Relaxed structures from a DFT study of atomic N adsorbed on α-cristobalite SiO2(101) with 4.9 single silanols per nm²

They can include metastable forms and reference structures, such as a clean host or a free molecule. Learned potentials proposed many of the starting structures, and made any amorphous part.

A slab (H16NO64Si32, net moment 1 μB), relaxed in r2SCAN+rVV10 with the first 40 atoms held:
113
Lattice="12.8567 0 0 -2.0524 12.6918 0 0 0 25" pbc="T T F"
H 7.08 2.814 5
H 3.353 5.987 5
H -0.375 9.16 5
H 8.755 12.333 5
H 1.73 0.184 5.474
H 10.859 3.357 5.474
H 7.132 6.53 5.474
H 3.405 9.703 5.474
O 5.86 1.102 6.332
O 2.133 4.275 6.332
O 11.262 7.448 6.332
O 7.535 10.621 6.332
Si 6.589 2.542 6.355
Si 2.862 5.715 6.355
Si -0.866 8.888 6.355
Si 8.264 12.061 6.355
Si 2.254 0.294 6.843
O 9.267 0.518 6.773
Si 11.383 3.467 6.843
O 5.539 3.691 6.773
Si 7.656 6.64 6.843
O 1.812 6.864 6.773
Si 3.929 9.813 6.843
O 10.941 10.037 6.773
O 0 2.816 6.898
O 9.129 5.989 6.898
O 5.402 9.162 6.898
O 1.675 12.335 6.898
Si 5.232 0.017 7.345
O 2.383 1.84 7.29
Si 1.505 3.19 7.345
O 11.512 5.013 7.29
Si 10.634 6.363 7.345
O 7.785 8.186 7.29
Si 6.907 9.536 7.345
O 4.058 11.358 7.29
O 7.806 2.577 7.414
O 4.078 5.75 7.414
O 0.351 8.923 7.414
O 9.48 12.096 7.414
Si 5.388 4.903 7.834
Si 9.102 1.717 7.853
O 10.405 2.672 7.864
O 6.681 5.86 7.861
Si 1.65 8.065 7.857
O 2.955 9.016 7.863
Si 10.777 11.237 7.852
O -0.773 12.188 7.865
O 5.21 0.652 8.831
O 1.531 3.78 8.85
O 10.651 6.997 8.827
O 6.934 10.176 8.823
O 8.87 1.142 9.344
O 5.266 4.348 9.343
O 10.561 10.652 9.342
O 1.46 7.499 9.361
O -0.007 2.095 10.183
O 5.467 8.506 10.22
O 1.831 11.544 10.208
Si 4.559 0.33 10.273
Si 0.8 3.5 10.263
O 9.236 5.298 10.252
Si 9.999 6.73 10.272
Si 6.261 9.921 10.26
O -0.211 4.73 10.553
O 8.959 7.915 10.617
O 5.241 11.121 10.6
O 3.455 1.42 10.692
Si 9.361 1.307 10.879
Si 5.752 4.578 10.858
Si 1.927 7.641 10.908
Si 11.044 10.842 10.876
O 10.812 0.641 11.071
O 3.42 7.062 11.122
O -0.334 10.231 11.073
O 7.176 3.934 11.212
Si 12.34 1.074 11.35
O 9.528 2.867 11.272
O 5.815 6.121 11.302
O -1.706 12.399 11.279
O 5.729 0.399 11.387
Si 8.748 4.268 11.414
O 11.17 6.756 11.388
Si 4.949 7.49 11.375
O 2.007 9.185 11.374
O 7.417 9.918 11.389
Si 1.207 10.585 11.361
O 1.868 3.463 11.476
N 4.469 3.657 11.605
Si -0.399 5.832 11.725
O 8.305 0.55 11.841
O 0.904 6.786 11.824
Si 8.733 9.051 11.753
O 10.014 10.033 11.828
Si 4.993 12.232 11.756
Si 3.097 2.474 11.894
O 12.5 1.789 12.798
O 5.155 8.198 12.828
O 1.342 11.355 12.798
O 4.322 3.243 12.899
O 9.008 4.949 12.866
O 2.377 1.513 13.037
H 2.645 0.582 13.056
H 0.564 1.713 13.127
O -0.771 5.084 13.124
H -0.451 4.18 13.239
H 9.924 4.921 13.183
H 6.05 8.145 13.191
O 8.368 8.347 13.175
H 2.227 11.377 13.187
O 4.646 11.5 13.165
H 4.977 10.605 13.301
H 8.776 7.498 13.375

A slab (H16NO64Si32, net moment 1 μB), relaxed in r2SCAN+rVV10 with the first 40 atoms held:
113
Lattice="12.8567 0 0 -2.0524 12.6918 0 0 0 25" pbc="T T F"
H 7.08 2.814 5
H 3.353 5.987 5
H -0.375 9.16 5
H 8.755 12.333 5
H 1.73 0.184 5.474
H 10.859 3.357 5.474
H 7.132 6.53 5.474
H 3.405 9.703 5.474
O 5.86 1.102 6.332
O 2.133 4.275 6.332
O 11.262 7.448 6.332
O 7.535 10.621 6.332
Si 6.589 2.542 6.355
Si 2.862 5.715 6.355
Si -0.866 8.888 6.355
Si 8.264 12.061 6.355
Si 2.254 0.294 6.843
O 9.267 0.518 6.773
Si 11.383 3.467 6.843
O 5.539 3.691 6.773
Si 7.656 6.64 6.843
O 1.812 6.864 6.773
Si 3.929 9.813 6.843
O 10.941 10.037 6.773
O 0 2.816 6.898
O 9.129 5.989 6.898
O 5.402 9.162 6.898
O 1.675 12.335 6.898
Si 5.232 0.017 7.345
O 2.383 1.84 7.29
Si 1.505 3.19 7.345
O 11.512 5.013 7.29
Si 10.634 6.363 7.345
O 7.785 8.186 7.29
Si 6.907 9.536 7.345
O 4.058 11.358 7.29
O 7.806 2.577 7.414
O 4.078 5.75 7.414
O 0.351 8.923 7.414
O 9.48 12.096 7.414
Si 10.785 11.239 7.849
Si 9.104 1.719 7.857
O 10.407 2.673 7.861
Si 5.375 4.891 7.852
O 6.681 5.844 7.866
Si 1.647 8.065 7.854
O 2.952 9.016 7.863
O -0.776 12.2 7.858
O 5.265 0.671 8.816
O 1.556 3.867 8.805
O 10.622 6.998 8.828
O 6.922 10.117 8.855
O 5.161 4.313 9.347
O 8.914 1.154 9.361
O 1.406 7.516 9.354
O 10.659 10.672 9.36
O -0.077 2.366 10.185
Si 0.843 3.692 10.233
O 9.24 5.215 10.193
Si 9.934 6.683 10.247
O 5.341 8.469 10.204
O 1.774 11.702 10.243
Si 4.606 0.43 10.261
Si 6.195 9.846 10.27
O -0.095 4.959 10.545
O 3.576 1.627 10.59
O 8.809 7.792 10.593
O 5.224 11.097 10.584
Si -1.694 11.085 10.844
Si 9.394 1.31 10.903
Si 5.616 4.521 10.886
Si 1.867 7.728 10.892
O -1.524 12.675 11.013
O 10.893 0.755 11.109
O 7.094 3.917 11.116
O 3.3 7.026 11.112
O -0.304 10.377 11.22
Si 12.415 1.245 11.296
O 5.707 6.084 11.275
O 2.058 9.29 11.254
O 5.783 0.448 11.373
O 9.448 2.861 11.357
O 1.984 3.601 11.376
Si 8.645 4.253 11.36
O 11.057 6.76 11.401
Si 4.834 7.442 11.365
Si 1.269 10.687 11.409
O 7.286 9.744 11.47
Si 3.303 2.738 11.736
Si 5.013 12.218 11.734
O 8.376 0.467 11.835
O 4.573 3.733 11.84
Si -0.431 5.983 11.753
O 0.781 7.044 11.875
Si 8.406 8.66 11.908
O 9.94 10.659 11.858
N 9.905 9.411 12.457
O -0.191 1.849 12.786
O 8.817 5.024 12.797
O 5.008 8.142 12.822
O 1.549 11.375 12.857
H 0.719 1.797 13.113
O 2.932 2.005 13.142
O -0.76 5.184 13.129
H 8.075 6.783 13.105
O 7.782 7.712 13.072
O 4.619 11.491 13.138
H 9.715 5.039 13.159
H 5.889 7.987 13.205
H 2.465 11.337 13.17
H 3.316 1.138 13.314
H -0.338 4.333 13.287
H 4.95 10.596 13.281

A slab (H16NO64Si32, net moment 1 μB), relaxed in r2SCAN+rVV10 with the first 40 atoms held:
113
Lattice="12.8567 0 0 -2.0524 12.6918 0 0 0 25" pbc="T T F"
H 7.08 2.814 5
H 3.353 5.987 5
H -0.375 9.16 5
H 8.755 12.333 5
H 1.73 0.184 5.474
H 10.859 3.357 5.474
H 7.132 6.53 5.474
H 3.405 9.703 5.474
O 5.86 1.102 6.332
O 2.133 4.275 6.332
O 11.262 7.448 6.332
O 7.535 10.621 6.332
Si 6.589 2.542 6.355
Si 2.862 5.715 6.355
Si -0.866 8.888 6.355
Si 8.264 12.061 6.355
Si 2.254 0.294 6.843
O 9.267 0.518 6.773
Si 11.383 3.467 6.843
O 5.539 3.691 6.773
Si 7.656 6.64 6.843
O 1.812 6.864 6.773
Si 3.929 9.813 6.843
O 10.941 10.037 6.773
O 0 2.816 6.898
O 9.129 5.989 6.898
O 5.402 9.162 6.898
O 1.675 12.335 6.898
Si 5.232 0.017 7.345
O 2.383 1.84 7.29
Si 1.505 3.19 7.345
O 11.512 5.013 7.29
Si 10.634 6.363 7.345
O 7.785 8.186 7.29
Si 6.907 9.536 7.345
O 4.058 11.358 7.29
O 7.806 2.577 7.414
O 4.078 5.75 7.414
O 0.351 8.923 7.414
O 9.48 12.096 7.414
Si 9.097 1.714 7.845
Si 5.382 4.896 7.844
O 10.406 2.664 7.869
O 6.682 5.851 7.863
Si 1.651 8.065 7.851
O 2.952 9.023 7.862
Si 10.778 11.24 7.856
O -0.775 12.195 7.861
O 5.24 0.633 8.841
O 10.69 7.033 8.811
O 6.951 10.205 8.809
O 1.511 3.76 8.861
O 8.798 1.109 9.312
O 5.216 4.334 9.348
O 1.494 7.464 9.344
O 10.6 10.662 9.352
O 9.392 5.296 10.231
O 5.523 8.523 10.196
O 1.646 11.711 10.237
Si 4.546 0.396 10.276
Si 10.085 6.757 10.274
Si 6.301 9.941 10.253
Si 0.997 3.586 10.38
O 3.619 1.674 10.634
O 0.319 2.135 10.606
O 9.024 7.916 10.646
O 5.271 11.13 10.611
O -0.039 4.781 10.708
Si 9.28 1.277 10.842
Si 5.812 4.566 10.836
N 10.811 0.438 10.946
Si 2.028 7.702 10.856
Si -1.72 10.799 10.872
O 7.28 3.945 11.008
O -0.284 10.063 11.025
O 3.496 7.073 11.089
O 9.58 2.824 11.193
O 5.911 6.128 11.22
O 2.173 9.279 11.174
Si 8.827 4.243 11.328
Si 5.035 7.478 11.337
Si 1.216 10.576 11.327
O -1.407 12.317 11.318
O 5.669 0.334 11.438
O 2.239 3.741 11.421
O 11.262 6.806 11.38
O 7.468 9.938 11.37
Si 0.104 1.056 11.807
Si 3.532 2.838 11.758
O 4.841 3.762 11.843
Si -0.28 5.964 11.79
Si 8.784 9.08 11.753
O 10.065 10.061 11.836
Si 4.968 12.209 11.779
O 8.216 0.606 11.86
O 0.999 6.95 11.854
O 11.341 0.922 12.14
O 9.019 4.877 12.814
O 5.246 8.172 12.799
O 1.356 11.191 12.825
H 6.148 8.13 13.148
O 0.68 1.564 13.213
O 3.288 2.179 13.237
H 9.91 4.835 13.186
O -0.655 5.337 13.246
O 8.395 8.402 13.183
H 2.238 11.154 13.213
O 4.676 11.454 13.187
H 5.01 10.555 13.29
H 1.637 1.686 13.355
H 8.86 7.601 13.441
H 3.948 1.557 13.555
H -0.058 4.695 13.639

A slab (H16NO64Si32, net moment 1 μB), relaxed in r2SCAN+rVV10 with the first 40 atoms held:
113
Lattice="12.8567 0 0 -2.0524 12.6918 0 0 0 25" pbc="T T F"
H 7.08 2.814 5
H 3.353 5.987 5
H -0.375 9.16 5
H 8.755 12.333 5
H 1.73 0.184 5.474
H 10.859 3.357 5.474
H 7.132 6.53 5.474
H 3.405 9.703 5.474
O 5.86 1.102 6.332
O 2.133 4.275 6.332
O 11.262 7.448 6.332
O 7.535 10.621 6.332
Si 6.589 2.542 6.355
Si 2.862 5.715 6.355
Si -0.866 8.888 6.355
Si 8.264 12.061 6.355
Si 2.254 0.294 6.843
O 9.267 0.518 6.773
Si 11.383 3.467 6.843
O 5.539 3.691 6.773
Si 7.656 6.64 6.843
O 1.812 6.864 6.773
Si 3.929 9.813 6.843
O 10.941 10.037 6.773
O 0 2.816 6.898
O 9.129 5.989 6.898
O 5.402 9.162 6.898
O 1.675 12.335 6.898
Si 5.232 0.017 7.345
O 2.383 1.84 7.29
Si 1.505 3.19 7.345
O 11.512 5.013 7.29
Si 10.634 6.363 7.345
O 7.785 8.186 7.29
Si 6.907 9.536 7.345
O 4.058 11.358 7.29
O 7.806 2.577 7.414
O 4.078 5.75 7.414
O 0.351 8.923 7.414
O 9.48 12.096 7.414
Si 1.654 8.069 7.844
Si 9.105 1.718 7.857
O 10.408 2.673 7.863
Si 5.374 4.891 7.852
O 6.68 5.844 7.864
O 2.954 9.024 7.863
Si 10.779 11.236 7.854
O -0.776 12.193 7.863
O 5.261 0.665 8.819
O 1.496 3.818 8.834
O 10.68 6.983 8.837
O 6.933 10.179 8.822
O 5.139 4.327 9.346
O 1.481 7.496 9.344
O 10.588 10.645 9.347
O 8.912 1.155 9.36
O 9.192 5.3 10.193
O 5.493 8.502 10.232
O 1.705 11.719 10.211
Si 4.574 0.426 10.253
O 0.062 2.171 10.305
Si 0.854 3.58 10.293
Si 9.975 6.712 10.26
Si 6.27 9.924 10.265
O 3.572 1.643 10.587
O -0.151 4.803 10.647
O 8.967 7.929 10.584
O 5.246 11.124 10.605
Si 9.37 1.357 10.904
Si 5.641 4.518 10.874
Si 1.969 7.75 10.865
Si 11.055 10.849 10.886
O 7.106 3.879 11.048
O 3.42 7.117 11.146
O -0.32 10.255 11.13
O 10.839 0.741 11.151
O 2.089 9.317 11.221
O 9.476 2.917 11.302
O 5.783 6.08 11.263
O -1.702 12.414 11.256
O 5.726 0.411 11.388
Si 12.385 1.104 11.415
O 2.029 3.617 11.4
Si 8.632 4.295 11.353
O 11.107 6.704 11.433
Si 4.975 7.47 11.379
O 7.435 9.933 11.387
Si 1.219 10.672 11.354
Si -0.344 5.979 11.731
Si 8.743 9.045 11.74
Si 4.999 12.248 11.747
O 8.314 0.559 11.838
Si 3.341 2.744 11.755
O 4.608 3.744 11.848
O 0.881 7.008 11.806
O 10.019 10.037 11.829
O 8.777 5.048 12.781
O 5.21 8.16 12.837
O 1.447 11.357 12.816
O -0.273 1.72 12.903
O 8.397 8.294 13.142
H 0.638 1.825 13.205
O 2.998 2.001 13.16
H 9.685 4.954 13.166
H 8.651 7.364 13.212
H 6.115 8.117 13.177
H 2.351 11.311 13.158
O 4.64 11.523 13.162
H 3.329 1.104 13.286
O -0.355 5.324 13.27
H 5.016 10.651 13.324
N 11.365 4.696 13.663
H 11.674 4.127 14.457

A slab (H16NO64Si32, net moment 3 μB), relaxed in r2SCAN+rVV10 with the first 40 atoms held:
113
Lattice="12.8567 0 0 -2.0524 12.6918 0 0 0 25" pbc="T T F"
H 7.08 2.814 5
H 3.353 5.987 5
H -0.375 9.16 5
H 8.755 12.333 5
H 1.73 0.184 5.474
H 10.859 3.357 5.474
H 7.132 6.53 5.474
H 3.405 9.703 5.474
O 5.86 1.102 6.332
O 2.133 4.275 6.332
O 11.262 7.448 6.332
O 7.535 10.621 6.332
Si 6.589 2.542 6.355
Si 2.862 5.715 6.355
Si -0.866 8.888 6.355
Si 8.264 12.061 6.355
Si 2.254 0.294 6.843
O 9.267 0.518 6.773
Si 11.383 3.467 6.843
O 5.539 3.691 6.773
Si 7.656 6.64 6.843
O 1.812 6.864 6.773
Si 3.929 9.813 6.843
O 10.941 10.037 6.773
O 0 2.816 6.898
O 9.129 5.989 6.898
O 5.402 9.162 6.898
O 1.675 12.335 6.898
Si 5.232 0.017 7.345
O 2.383 1.84 7.29
Si 1.505 3.19 7.345
O 11.512 5.013 7.29
Si 10.634 6.363 7.345
O 7.785 8.186 7.29
Si 6.907 9.536 7.345
O 4.058 11.358 7.29
O 7.806 2.577 7.414
O 4.078 5.75 7.414
O 0.351 8.923 7.414
O 9.48 12.096 7.414
Si 9.105 1.719 7.854
O 10.407 2.674 7.864
Si 5.378 4.892 7.853
O 6.68 5.848 7.863
Si 1.651 8.065 7.853
O 2.952 9.021 7.863
Si 10.78 11.238 7.853
O -0.775 12.193 7.863
O 5.249 0.66 8.823
O 1.519 3.831 8.825
O 10.649 7.005 8.824
O 6.923 10.18 8.822
O 8.914 1.147 9.353
O 5.187 4.321 9.353
O 1.467 7.488 9.351
O 10.587 10.666 9.352
O 0.037 2.196 10.25
O 9.172 5.364 10.246
O 5.441 8.54 10.239
O 1.705 11.721 10.24
Si 4.562 0.435 10.26
Si 0.835 3.606 10.264
Si 9.966 6.776 10.262
Si 6.237 9.951 10.259
O 3.559 1.658 10.582
O -0.17 4.827 10.588
O 8.956 7.995 10.584
O 5.227 11.168 10.582
Si 9.37 1.369 10.893
Si 5.646 4.546 10.891
Si 1.921 7.722 10.89
Si 11.045 10.889 10.891
O 10.84 0.764 11.159
O 7.115 3.939 11.157
O 3.39 7.12 11.169
O 2.036 9.295 11.234
O -0.343 10.283 11.156
O 9.487 2.938 11.257
O 5.763 6.115 11.251
O -1.695 12.458 11.252
O 5.716 0.447 11.395
Si 12.388 1.146 11.385
O 1.992 3.624 11.396
Si 8.663 4.318 11.384
O 11.122 6.798 11.395
Si 4.941 7.496 11.383
O 7.393 9.969 11.392
Si 1.204 10.669 11.376
Si 3.32 2.767 11.741
Si -0.406 5.942 11.742
Si 8.718 9.108 11.739
Si 4.99 12.278 11.741
O 8.308 0.589 11.834
O 4.584 3.771 11.835
O 0.857 6.948 11.832
O 9.984 10.11 11.833
O -0.23 1.82 12.849
O 8.899 4.998 12.847
O 5.196 8.179 12.84
O 1.443 11.343 12.841
H 0.673 1.768 13.189
O 2.975 2.033 13.153
H 9.803 4.947 13.188
O -0.75 5.216 13.158
H 6.104 8.13 13.171
O 8.365 8.378 13.152
H 2.343 11.274 13.189
O 4.641 11.544 13.152
H 3.38 1.177 13.327
H -0.341 4.363 13.339
H 8.769 7.522 13.33
H 5.04 10.684 13.324
N 2.41 8.558 14.269
